Relaxed structures: amorphous SiO2/HfO2 with an oxide layer of 50% Tc and 50% Zr

Each slab has the added oxide between SiO2 below and HfO2 above. Learned potentials melted, quenched and relaxed it. DFT then relaxed only its middle, for up to 12 steps.

A slab (Hf24O118Si24Tc4Zr4), relaxed in r2SCAN:
174
Lattice="10.5 0 0 0 10.5 0 0 0 31" pbc="T T F"
O 2.688 8.373 5.346
O 8.114 7.74 5.443
O 5.634 8.903 5.385
O 8.917 5.226 5.678
O 0.233 7.231 5.667
O 9.83 2.774 5.89
O 2.514 5.866 6.015
Si 4.132 8.754 6.047
O 7.098 3.295 6.094
Si 9.237 6.753 6.105
O 1.936 1.716 6.166
Si 1.753 7.309 6.193
Si 7.04 8.724 6.189
O 4.945 4.82 6.336
O 4.581 2.198 6.355
Si 8.638 3.799 6.391
O 7.721 10.191 6.409
Si 0.407 1.832 6.717
O 3.812 10.216 6.655
O 10.269 0.332 6.762
Si 5.612 3.394 6.759
Si 3.354 1.25 6.867
Si 3.883 5.871 6.91
O 4.424 7.41 6.935
Si 8.854 0.055 7.521
O 9.16 6.843 7.728
O 6.888 8.104 7.711
O 1.863 7.658 7.812
O 8.757 3.938 8.018
O 0.353 2.418 8.255
O 3.043 1.366 8.435
O 8.46 1.379 8.371
O 5.71 3.415 8.363
O 3.432 5.638 8.466
Si 8.254 7.881 8.583
O 9.001 9.326 8.566
Si 9.342 2.672 8.849
Si 2.546 6.866 9.09
Si 3.513 1.697 9.933
Si 5.45 2.928 9.864
O 1.313 6.18 9.93
O 5.135 1.303 9.978
O 7.968 7.33 10.051
O 3.88 3.29 10.223
O 3.39 7.738 10.196
O 9.228 2.898 10.424
O 6.639 3.426 10.815
O 2.492 1.11 11.006
Si 0.79 6.481 11.427
O 10.234 7.721 11.379
Si 7.993 2.83 11.476
Si 8.62 7.694 11.484
Si 3.278 7.883 11.835
O 7.741 1.307 11.896
O 8.098 9.138 11.908
O 0.007 5.249 12.143
O 2.897 9.387 12.23
O 2.063 6.917 12.312
Si 2.668 0.463 12.487
O 8.214 6.488 12.507
O 8.376 3.79 12.714
O 4.57 7.488 12.749
Si 7.868 10.468 12.786
Si 9.11 5.202 12.969
O 4.043 1.084 13.127
O 1.392 0.731 13.407
O 6.383 10.18 13.415
O 9.047 0.167 13.84
Si 5.168 0.521 14.144
O 1.939 5.17 14.513
Zr 5.211 7.996 14.548
O 9.335 5.318 14.563
O 7.321 7.922 14.91
O 4.501 9.747 14.937
Zr 0.158 0.526 14.987
O 5.82 1.656 15.039
O 4.182 3.798 15.324
O 1.571 2.624 15.447
Tc 2.497 4.051 15.617
O 9.732 8.941 15.617
Si 8.858 4.864 16.041
O 7.51 3.999 16.058
O 4.594 6.932 16.064
O 1.806 10.364 16.162
O 9.625 1.474 16.305
Tc 8.386 8.118 16.294
Hf 5.942 2.855 16.62
O 8.506 6.392 16.752
O 10.025 4.256 16.921
O 3.871 1.746 17.109
O 2.507 4.8 17.225
O 7.427 9.01 17.333
Tc 2.863 0.397 17.516
O 3.905 9.579 17.452
Hf 4.238 6.046 17.845
O 6.779 1.686 17.871
O 5.431 4.495 17.91
Zr 9.602 2.526 18.004
O 1.277 1.39 18.09
O 9.801 8.354 18.069
O 1.982 8.298 18.621
O 8.371 3.879 19.252
O 5.432 6.792 19.26
Tc 0.458 8.34 19.326
O 2.978 0.212 19.431
O 2.973 6.102 19.459
O 8.936 1.471 19.585
O 0.349 3.18 19.584
O 5.495 9.9 19.641
O 0.305 6.533 19.708
O 7.918 6.611 19.749
Hf 6.744 1.043 19.836
Hf 6.674 4.876 19.806
O 0.447 10.099 19.828
O 7.99 9.794 19.874
O 2.878 3.126 19.99
O 6.008 2.966 20.093
Zr 1.518 4.794 20.139
Hf 1.52 1.521 20.167
Hf 6.7 8.276 20.166
Hf 9.184 3.087 21.12
O 10.227 8.329 21.136
O 5.147 4.966 21.239
Hf 4.046 9.99 21.203
Hf 4.379 2.979 21.337
Hf 9.219 6.47 21.288
Hf 3.933 6.656 21.263
Hf 9.34 10.331 21.27
O 5.248 1.127 21.431
O 10.405 4.77 21.464
O 5.219 8.232 21.529
O 0.034 1.486 21.583
O 2.7 8.328 21.609
O 7.883 1.349 21.727
O 7.845 4.762 21.655
O 2.754 1.206 21.754
O 2.591 5.021 21.779
O 7.867 8.148 21.81
O 3.806 3.064 23.372
O 9.057 3.056 23.374
O 3.812 6.556 23.372
O 9.061 6.559 23.371
O 3.811 10.054 23.375
O 9.06 10.056 23.374
O 1.281 3.057 23.569
O 6.531 3.058 23.568
O 1.287 6.559 23.564
O 6.536 6.559 23.571
O 1.284 10.058 23.569
O 6.534 10.057 23.566
Hf 2.397 1.308 23.858
Hf 7.648 1.308 23.858
Hf 2.4 4.809 23.856
Hf 7.648 4.808 23.857
Hf 2.403 8.309 23.858
Hf 7.653 8.308 23.859
Hf 5.06 3.058 24.955
Hf 10.311 3.056 24.958
Hf 5.065 6.557 24.958
Hf 10.318 6.558 24.953
Hf 5.068 10.056 24.956
Hf 10.315 10.055 24.957
O 3.771 1.313 25.327
O 9.02 1.308 25.331
O 3.768 4.811 25.332
O 9.021 4.811 25.328
O 3.776 8.307 25.332
O 9.027 8.309 25.331
O 0.961 1.307 25.385
O 6.211 1.306 25.381
O 0.961 4.808 25.379
O 6.21 4.806 25.382
O 0.968 8.306 25.381
O 6.217 8.309 25.383

A slab (Hf24O118Si24Tc4Zr4), relaxed in r2SCAN:
174
Lattice="10.5 0 0 0 10.5 0 0 0 31" pbc="T T F"
O 8.064 9.692 5.254
O 6.904 7.275 5.495
O 8.141 2.042 5.696
O 1.685 6.778 5.765
O 9.667 7.594 5.77
O 1.143 9.414 5.759
O 4.306 6.373 5.892
Si 8.178 8.204 5.959
O 1.596 1.596 6.073
O 2.412 4.269 6.133
Si 8.206 0.493 6.249
Si 0.683 7.931 6.293
O 10.346 3.455 6.448
Si 2.838 5.842 6.419
Si 5.647 7.048 6.548
Si 0.858 0.258 6.641
Si 1.409 3.101 6.706
O 9.749 0.4 6.763
Si 8.802 3.103 6.772
O 8.108 4.556 6.947
O 6.993 0.261 7.344
O 5.395 8.51 7.277
O 7.948 8.412 7.58
O 6.148 6.028 7.696
O 4.008 1.869 7.823
O 0.767 7.976 7.923
O 2.857 6.079 8.013
Si 6.639 9.309 8.012
O 8.52 2.298 8.169
O 1.36 10.481 8.164
O 1.627 2.932 8.293
Si 7.375 5.182 8.264
Si 3.119 2.573 8.931
O 0.463 5.737 8.976
Si 0.899 9.18 9.014
O 8.358 6.138 9.103
O 6.852 3.969 9.198
Si 1.865 6.575 9.222
O 3.832 3.939 9.528
Si 8.085 2.988 9.634
O 6.701 9.381 9.611
O 1.993 8.166 9.775
Si 9.654 5.571 9.886
O 10.207 9.258 10.078
O 9.297 3.991 10.188
O 2.894 1.688 10.305
O 2.318 5.83 10.604
O 7.59 2.043 10.872
Si 3.508 4.797 10.853
O 9.863 6.627 11.116
Si 6.981 9.097 11.174
Si 9.939 8.232 11.348
O 4.713 5.735 11.388
O 6.062 7.859 11.578
Si 3.455 2.165 11.74
O 8.466 8.759 11.748
O 5.069 2.053 11.842
Si 6.572 1.493 12.043
O 3.11 3.73 12.02
O 3.41 8.121 12.025
O 6.472 10.39 11.959
Si 4.746 7.175 12.113
O 0.65 8.417 12.443
O 2.643 1.286 12.83
Si 2.14 8.221 13.037
O 6.999 1.719 13.609
O 4.91 6.934 13.719
O 2.288 6.849 13.976
O 2.403 9.483 14.059
Si 2.829 0.536 14.225
O 6.788 4.753 14.251
Si 3.709 6.549 14.712
O 4.292 0.833 14.794
Zr 6.188 1.134 15.34
O 1.69 1.167 15.309
O 4.163 5.118 15.354
O 9.831 5.694 15.373
O 9.798 2.615 15.531
O 9.678 10.392 15.514
Tc 6.04 4.837 15.709
O 3.728 7.739 15.887
Tc 0.042 1.218 16.062
O 5.743 3.046 16.2
O 6.277 9.853 16.18
O 6.152 6.556 16.267
O 1.766 5.866 16.586
Tc 0.1 5.905 16.843
O 3.255 10.297 17.027
O 7.465 4.649 17.097
O 7.584 1.372 17.152
Tc 3.464 8.68 17.36
O 10.102 7.444 17.543
O 0.093 1.189 17.794
O 10.184 4.627 17.953
O 2.093 8.116 18.11
Hf 6.824 10.132 18.052
Hf 6.682 2.919 18.189
Hf 6.794 6.358 18.22
O 4.955 8.28 18.25
O 7.704 8.207 18.287
O 5.423 1.198 18.377
O 5.393 4.727 18.392
Hf 9.482 8.18 19.508
O 8.415 10.249 19.521
O 8.382 2.923 19.602
O 8.335 6.064 19.573
O 0.359 9.764 19.925
O 3.346 9.888 19.931
O 0.521 2.915 20.019
O 3.412 2.919 19.952
O 0.327 6.521 20.025
O 3.359 6.456 20.023
O 5.914 9.844 20.05
Zr 9.883 1.156 20.086
O 5.883 2.933 20.126
O 5.892 6.57 20.067
Zr 9.857 4.652 20.154
Hf 4.518 1.155 20.287
Hf 4.489 4.689 20.292
Zr 4.504 8.187 20.479
O 8.373 8.161 21.235
Hf 1.982 2.912 21.471
Hf 7.295 2.908 21.529
Hf 7.281 6.387 21.524
Hf 1.831 6.478 21.479
Hf 1.824 9.847 21.457
Hf 7.293 9.945 21.492
O 8.426 1.193 21.62
O 3.034 1.137 21.718
O 8.407 4.635 21.677
O 3.025 4.671 21.741
O 0.538 1.095 21.847
O 5.858 1.133 21.923
O 0.55 4.697 21.892
O 5.844 4.737 21.914
O 3.086 8.193 21.858
O 0.623 8.18 22.011
O 5.922 8.182 22.011
O 1.742 2.923 23.602
O 6.998 2.92 23.61
O 1.747 6.419 23.602
O 6.998 6.413 23.607
O 1.742 9.917 23.601
O 6.992 9.923 23.609
O 4.468 2.919 23.795
O 9.718 2.923 23.806
O 4.47 6.419 23.803
O 9.719 6.423 23.799
O 4.466 9.922 23.804
O 9.712 9.92 23.793
Hf 0.328 1.169 24.082
Hf 5.583 1.172 24.093
Hf 0.333 4.674 24.087
Hf 5.585 4.669 24.09
Hf 0.332 8.173 24.083
Hf 5.58 8.171 24.09
Hf 2.995 2.919 25.186
Hf 8.246 2.921 25.196
Hf 2.994 6.418 25.189
Hf 8.248 6.42 25.191
Hf 2.992 9.919 25.188
Hf 8.246 9.919 25.19
O 1.695 1.169 25.554
O 4.137 1.174 25.614
O 6.949 1.174 25.569
O 9.39 1.165 25.61
O 1.697 4.675 25.564
O 4.139 4.665 25.609
O 6.949 4.669 25.568
O 9.392 4.675 25.615
O 1.699 8.171 25.558
O 4.14 8.169 25.614
O 6.951 8.169 25.56
O 9.393 8.172 25.611

A slab (Hf24O118Si24Tc4Zr4), relaxed in r2SCAN:
174
Lattice="10.5 0 0 0 10.5 0 0 0 31" pbc="T T F"
O 3.106 8.949 5.253
O 0.48 10.253 5.282
O 5.95 8.423 5.404
O 4.925 0.256 5.733
O 8.492 9.428 5.84
Si 4.584 9.181 5.931
O 8.967 1.576 5.982
Si 1.683 9.349 5.976
O 7.892 6.78 6.079
Si 9.61 0.079 6.16
Si 7.364 8.308 6.248
O 0.907 7.991 6.369
O 6.48 2.259 6.496
O 8.209 4.13 6.672
O 10.202 5.732 6.791
Si 5.309 1.259 6.937
Si 8.014 2.541 6.904
Si 8.597 5.654 7.023
O 3.987 2.076 7.306
O 2.145 10.183 7.288
Si 0.682 6.831 7.447
O 4.511 8.769 7.525
O 10.131 0.107 7.718
O 2.105 6.207 7.819
O 7.072 8.589 7.831
O 5.833 0.377 8.2
Si 1.116 0.447 8.281
O 1.533 2.036 8.266
O 8.243 2.182 8.476
Si 3.064 2.583 8.504
Si 5.747 9.278 8.47
O 3.358 4.165 8.572
O 8.265 6.064 8.572
O 0.012 7.313 8.852
Si 2.675 5.5 9.139
Si 9.263 6.668 9.676
O 1.241 0.058 9.792
O 3.595 1.926 9.883
O 3.808 6.456 9.896
O 5.307 8.703 9.907
Si 8.426 1.695 10.019
O 1.725 5 10.362
O 9.74 5.349 10.42
O 9.089 0.285 10.537
O 9.503 2.773 10.568
Si 4.083 7.889 10.645
O 2.627 8.588 10.56
O 6.982 1.749 10.743
O 8.632 7.636 10.779
Si 1.865 9.888 11.094
Si 9.445 4.132 11.377
Si 3.441 1.858 11.483
O 2.843 0.41 11.869
Si 1.766 4.461 11.882
O 2.477 3.04 12.005
O 0.579 9.614 12.009
Si 9.642 10.362 12.033
Si 6.25 1.261 12.113
O 5.982 10.166 12.091
O 4.852 2.057 12.201
O 4.438 8.019 12.242
O 0.236 4.243 12.449
O 8.223 4.283 12.384
Si 8.388 7.747 12.401
O 6.82 7.631 12.729
O 8.693 9.292 12.75
O 2.491 5.571 12.811
O 9.641 1.138 13.031
Si 5.718 8.804 12.958
O 9.204 6.697 13.291
O 7.082 1.68 13.409
O 5.172 5.524 13.954
Zr 9.121 4.826 14.09
Si 8.517 1.535 14.16
Tc 3.552 5.769 14.316
O 5.702 9.246 14.521
O 8.929 2.97 14.748
O 3.297 7.308 14.93
O 8.29 0.403 15.284
O 0.321 5.159 15.369
O 3.096 4.643 15.477
O 7.745 5.383 15.634
O 8.087 8.162 15.942
Zr 6.658 10.121 16.101
O 5.633 7.062 16.258
O 5.495 1.097 16.58
Tc 7.316 6.781 16.578
O 10.277 2.11 16.912
Tc 0.443 5.758 17.018
O 1.64 6.902 17.124
O 9.495 6.572 17.363
O 7.896 1.081 17.794
O 6.642 9.119 17.991
Tc 9.552 1.323 18.18
O 0.592 4.489 18.204
Zr 5.434 2.143 18.256
O 3.692 5.996 18.282
O 7.166 6.488 18.272
Zr 4.847 7.518 18.28
O 3.654 9.053 18.314
O 10.394 10.305 18.275
O 3.834 3.194 18.377
O 6.8 3.535 18.553
O 9.735 2.494 19.544
O 5.541 0.694 19.837
Hf 3.576 4.619 19.763
O 8.913 8.239 19.914
Hf 7.17 9.404 20.002
O 1.747 0.39 20.131
O 1.756 5.698 20.141
O 5.407 5.878 20.054
O 1.728 8.378 20.079
O 5.266 8.479 20.139
O 8.753 0.26 20.15
O 8.875 5.267 20.241
Hf 3.37 9.584 20.197
Hf 6.935 4.482 20.272
Hf 0.044 9.461 20.392
Hf 0.275 4.338 20.456
O 2.13 3.265 20.574
O 5.037 3.397 20.754
O 7.366 2.864 21.434
Hf 1.735 1.667 21.635
Hf 5.53 1.678 21.627
Hf 8.822 6.905 21.575
Hf 8.881 1.615 21.651
Hf 1.853 7.007 21.655
Hf 5.289 7.069 21.706
O 7.139 8.127 21.664
O 3.524 8.275 21.837
O 3.655 0.705 21.942
O 10.488 2.867 21.887
O 0.013 8.091 21.897
O 0.081 0.294 22.066
O 7.085 0.374 22.094
O 0.132 5.585 22.108
O 7.038 5.645 22.116
O 3.607 5.693 22.05
O 1.843 1.534 23.75
O 5.344 1.534 23.753
O 8.844 1.535 23.753
O 1.845 6.786 23.759
O 5.344 6.782 23.756
O 8.847 6.786 23.756
O 1.847 4.258 23.948
O 5.347 9.505 23.948
O 8.845 9.507 23.95
O 5.346 4.255 23.95
O 8.847 4.259 23.953
O 1.847 9.507 23.951
Hf 0.095 0.121 24.234
Hf 3.598 0.119 24.233
Hf 7.097 0.121 24.237
Hf 0.096 5.373 24.241
Hf 3.597 5.372 24.239
Hf 7.097 5.37 24.238
Hf 1.846 2.783 25.336
Hf 5.346 2.783 25.339
Hf 8.846 2.783 25.339
Hf 1.845 8.036 25.344
Hf 5.346 8.034 25.34
Hf 8.845 8.035 25.341
O 0.096 1.488 25.706
O 3.596 1.488 25.704
O 7.097 1.487 25.711
O 0.095 6.74 25.715
O 3.597 6.738 25.712
O 7.096 6.739 25.709
O 0.099 3.929 25.763
O 3.596 3.929 25.764
O 7.095 3.929 25.765
O 0.095 9.182 25.763
O 3.597 9.181 25.764
O 7.094 9.18 25.764

A slab (Hf24O118Si24Tc4Zr4), relaxed in r2SCAN:
174
Lattice="10.5 0 0 0 10.5 0 0 0 31" pbc="T T F"
O 5.563 3.87 5.268
O 8.309 4.967 5.282
O 2.836 3.386 5.502
O 0.028 6.51 5.542
O 0.514 9.245 5.658
O 0.252 3.848 5.766
O 1.137 1.319 5.96
Si 7.028 4.199 5.97
Si 9.777 5.136 6.004
Si 4.324 3.213 6.144
O 6.629 0.207 6.162
O 9.182 0.542 6.181
O 7.637 2.713 6.178
Si 1.472 2.885 6.239
O 4.456 1.588 6.273
O 4.326 9.26 6.322
Si 0.607 7.782 6.372
Si 0.201 0.11 6.493
Si 5.103 0.162 6.714
Si 7.81 1.194 6.678
O 2.194 7.564 6.69
O 6.644 5.121 7.265
Si 3.623 8.075 7.261
O 4.559 6.758 7.474
O 4.365 4.037 7.567
O 9.522 5.233 7.591
O 10.154 7.907 7.695
O 1.792 2.909 7.83
Si 5.218 5.362 8.033
O 0.399 10.289 8.114
O 5.194 0.178 8.322
O 7.838 1.337 8.28
O 3.38 8.829 8.686
Si 10.381 8.952 8.927
Si 9.399 4.795 9.122
O 8.081 3.872 9.31
Si 1.56 3.23 9.374
Si 4.476 9.769 9.429
O 0.084 3.812 9.538
Si 7.913 2.273 9.567
O 5.414 5.439 9.648
O 2.53 4.422 9.902
O 0.839 8.082 9.94
O 9.102 9.299 9.89
O 9.509 6.09 10.085
O 5.514 8.75 10.123
O 1.696 1.989 10.414
O 6.535 2.114 10.392
O 3.909 0.289 10.53
O 9.139 1.734 10.47
Si 0.113 6.97 10.915
Si 5.338 5.501 11.285
Si 2.409 4.935 11.448
Si 8.885 9.137 11.523
O 1.209 6.017 11.61
Si 5.852 8.503 11.684
O 3.81 5.607 11.793
Si 6.41 2.581 11.94
O 5.928 6.894 11.89
O 7.345 9.019 11.945
Si 1.696 2.121 12.05
O 6.045 4.177 11.952
O 9.754 7.841 11.988
Si 4.172 0.456 12.12
Si 9.239 1.533 12.071
O 9.358 10.444 12.341
O 2.193 3.633 12.391
O 5.227 1.637 12.536
O 4.808 9.48 12.545
O 0.168 2.077 12.614
O 2.708 0.98 12.663
O 7.87 2.255 12.654
O 4.073 7.663 14.92
O 3.715 4.123 15.081
O 9.847 2.791 15.531
O 8.551 5.535 15.766
O 2.011 2.05 15.883
O 2.338 9.486 16.044
O 1.26 4.616 16.224
Tc 3.644 8.366 16.377
O 5.217 2.311 16.539
Tc 0.7 2.94 16.494
Tc 4.517 3.879 16.523
O 5.725 5.043 16.602
O 5.073 9.368 16.639
O 2.98 6.751 17.052
Tc 8.492 5.724 17.422
O 0.29 1.33 17.605
O 7.441 1.466 17.638
O 7.447 6.988 17.791
O 10.16 6.2 17.93
Zr 1.976 -0.001 17.977
O 3.448 4.059 17.995
Zr 5.702 0.552 18.07
O 3.649 0.972 18.117
O 7.856 4.269 18.137
Zr 1.658 5.599 18.105
Zr 8.974 0.444 18.339
O 0.497 3.718 18.27
O 3.31 8.839 18.306
O 0.112 9.409 18.344
O 7.284 9.624 18.435
O 5.579 2.09 19.738
O 9.056 2.048 19.829
O 1.801 7.256 19.797
O 5.516 4.599 20.042
O 2.018 4.729 19.979
O 5.445 7.471 20.017
O 5.311 10.008 19.969
O 1.989 2.191 20.065
O 8.931 7.507 20.079
O 1.973 9.964 20.076
Hf 3.773 3.328 20.219
Hf 7.262 3.457 20.233
Hf 7.176 8.595 20.236
O 8.994 10.008 20.196
Hf 0.24 3.323 20.326
O 9.04 4.597 20.278
Hf 0.176 8.615 20.261
Hf 3.709 8.575 20.277
Hf 5.504 0.766 21.548
Hf 5.456 5.996 21.533
Hf 2.008 0.794 21.599
Hf 1.923 6.009 21.588
Hf 8.951 6.079 21.613
Hf 8.987 0.833 21.654
O 3.828 1.902 21.705
O 7.241 1.934 21.674
O 3.646 7.102 21.726
O 0.208 1.891 21.821
O 0.23 7.129 21.817
O 7.177 7.095 21.799
O 3.707 4.542 21.933
O 7.145 9.841 21.95
O 0.366 4.556 22.02
O 7.18 4.574 21.992
O 0.263 9.846 21.998
O 3.721 9.851 21.993
O 1.97 0.47 23.67
O 5.475 0.468 23.669
O 8.973 0.471 23.67
O 1.979 5.72 23.683
O 5.478 5.719 23.683
O 8.981 5.725 23.689
O 1.974 3.193 23.875
O 5.477 3.193 23.872
O 8.977 3.197 23.878
O 1.979 8.441 23.867
O 5.477 8.438 23.868
O 8.978 8.443 23.876
Hf 3.728 9.557 24.15
Hf 0.227 4.311 24.171
Hf 3.727 4.308 24.164
Hf 7.226 4.311 24.169
Hf 0.229 9.559 24.152
Hf 7.226 9.556 24.154
Hf 1.974 1.718 25.258
Hf 5.475 1.718 25.257
Hf 8.974 1.718 25.259
Hf 1.98 6.974 25.265
Hf 5.478 6.972 25.266
Hf 8.98 6.975 25.272
O 0.222 0.424 25.627
O 3.725 0.425 25.621
O 7.223 0.424 25.626
O 0.235 5.678 25.647
O 3.73 5.677 25.638
O 7.228 5.677 25.644
O 0.224 2.865 25.692
O 3.725 2.866 25.687
O 7.223 2.866 25.691
O 0.232 8.121 25.686
O 3.728 8.122 25.686
O 7.226 8.12 25.687

A slab (Hf24O118Si24Tc4Zr4), relaxed in r2SCAN:
174
Lattice="10.5 0 0 0 10.5 0 0 0 31" pbc="T T F"
O 8.124 0.929 5.405
O 7.974 6.078 5.549
O 9.106 3.44 5.606
O 7.489 8.835 5.622
O 5.513 0.102 5.718
O 0.269 1.223 5.677
Si 9.298 1.867 6.043
Si 7.098 10.354 6.067
O 2.879 0.58 6.218
O 4.642 2.486 6.31
Si 8.251 4.642 6.328
O 5.643 7.14 6.342
Si 7.268 7.373 6.303
O 6.774 4.021 6.528
O 1.047 9.253 6.482
Si 1.318 0.357 6.598
Si 4.408 0.924 6.602
O 4.247 4.987 6.565
O 2.831 7.26 6.661
Si 5.257 3.793 6.996
Si 4.265 6.544 6.985
Si 1.547 7.996 7.388
O 7.22 0.104 7.679
O 9.171 1.807 7.664
O 9.016 5.047 7.717
O 0.276 7.023 7.671
O 8.074 7.434 7.736
O 1.049 0.831 8.135
O 4.71 0.629 8.192
Si 9.333 6.546 8.291
O 5.75 8.758 8.495
O 5.366 3.629 8.609
O 4.401 6.579 8.607
Si 6.03 10.327 8.733
Si 10.263 1.562 8.816
O 2.059 8.61 8.796
O 2.837 3.448 9.169
O 0.211 3.043 9.294
Si 5.079 7.727 9.525
Si 4.352 3.296 9.836
O 9.365 6.71 9.9
O 9.68 0.725 10.062
Si 1.507 3.449 10.137
O 6.458 0.122 10.235
Si 2.473 8.72 10.322
O 6.201 7.101 10.439
O 4.076 8.596 10.452
O 4.306 1.923 10.738
O 1.355 4.918 10.742
O 1.928 10.17 10.728
O 5.048 4.255 11.04
O 7.152 2.495 11.131
O 1.891 7.486 11.143
O 9.876 8.903 11.242
O 1.67 2.322 11.293
O 7.484 5.121 11.432
Si 9.424 7.36 11.396
Si 9.619 10.462 11.493
Si 6.855 0.944 11.554
Si 6.54 3.87 11.7
Si 1.736 0.803 11.845
Si 1.439 6.109 11.838
Si 6.758 6.551 11.831
O 8.191 0.293 12.178
O 8.026 7.464 12.214
O 10.422 6.46 12.311
Si 4.24 1.677 12.393
O 0.277 0.522 12.506
O 5.683 0.955 12.675
O 3.041 0.654 12.775
O 5.607 6.351 12.922
O 2.479 5.684 12.973
O 3.947 3.014 13.202
O 6.391 3.775 13.337
Zr 4.236 4.964 13.539
O 9.503 2.811 14.207
O 1.692 2.247 14.691
O 4.442 8.527 14.829
Zr 7.631 3.317 14.897
Tc 0.158 1.918 15.249
O 10.358 0.212 15.364
O 4.045 5.098 15.458
O 10.181 5.661 15.581
O 7.417 1.728 15.918
O 7.669 4.663 16.215
O 6.158 6.87 16.212
Tc 5.34 8.455 16.232
O 6.928 9.297 16.158
O 0.002 2.544 16.807
O 0.636 7.832 16.84
O 4.98 10.396 16.834
Tc 0.02 6.136 17.136
O 1.964 0.183 17.164
O 3.156 2.851 17.182
Hf 3.546 4.684 17.303
Hf 6.948 0.5 17.384
Zr 0.3 9.749 17.361
O 1.642 5.547 17.513
O 4.332 8.102 17.619
Hf 7.2 5.915 17.72
O 8.862 10.246 17.7
Hf 3.634 1 17.873
O 8.988 7.206 17.861
O 5.601 1.897 18.097
O 5.411 4.824 18.096
O 9.631 4.901 18.101
O 6.721 7.573 18.925
O 0.107 9.443 19.402
O 3.961 10.161 19.428
O 7.643 2.318 19.491
O 3.333 4.478 19.543
O 7.442 4.816 19.499
Hf 8.598 8.693 19.451
O 7.068 10.115 19.523
O 1.417 1.51 19.591
Hf 5.804 3.232 19.594
O 0.72 3.873 19.671
O 3.774 2.193 19.756
Hf 9.178 3.603 19.909
Zr 5.043 8.428 19.855
O 3.448 7.279 20.035
Tc 2.172 3.123 20.308
O 8.699 7.27 20.786
Hf 0.416 0.264 21.003
O 9.502 1.824 20.96
Hf 7.57 0.863 21.073
Hf 3.94 0.62 21.206
O 5.751 1.771 21.152
Hf 3.901 5.76 21.156
Hf 7.34 5.992 21.218
O 5.603 7.005 21.316
O 5.522 4.46 21.39
O 9.006 9.84 21.422
O 2.232 4.516 21.627
O 8.844 4.469 21.587
O 5.358 9.679 21.578
O 2.157 9.958 21.597
O 2.214 2.107 21.769
O 0.325 0.437 23.247
O 3.825 0.444 23.244
O 7.325 0.445 23.246
O 3.826 5.696 23.249
O 0.329 5.687 23.251
O 7.325 5.697 23.251
O 0.327 3.161 23.442
O 3.826 3.17 23.445
O 7.329 3.171 23.439
O 0.326 8.411 23.432
O 3.827 8.418 23.446
O 7.325 8.418 23.444
Hf 2.076 4.283 23.734
Hf 5.577 4.287 23.73
Hf 9.079 4.285 23.733
Hf 2.075 9.531 23.725
Hf 5.575 9.535 23.731
Hf 9.076 9.534 23.727
Hf 0.325 1.694 24.832
Hf 3.825 1.696 24.83
Hf 7.326 1.7 24.828
Hf 0.326 6.949 24.831
Hf 3.825 6.947 24.835
Hf 7.325 6.95 24.835
O 2.074 0.402 25.198
O 5.573 0.406 25.201
O 9.075 0.404 25.199
O 2.078 5.654 25.205
O 5.574 5.656 25.203
O 9.076 5.656 25.204
O 2.074 2.843 25.262
O 5.578 2.847 25.254
O 9.076 2.846 25.259
O 2.071 8.096 25.257
O 5.576 8.098 25.263
O 9.079 8.098 25.255
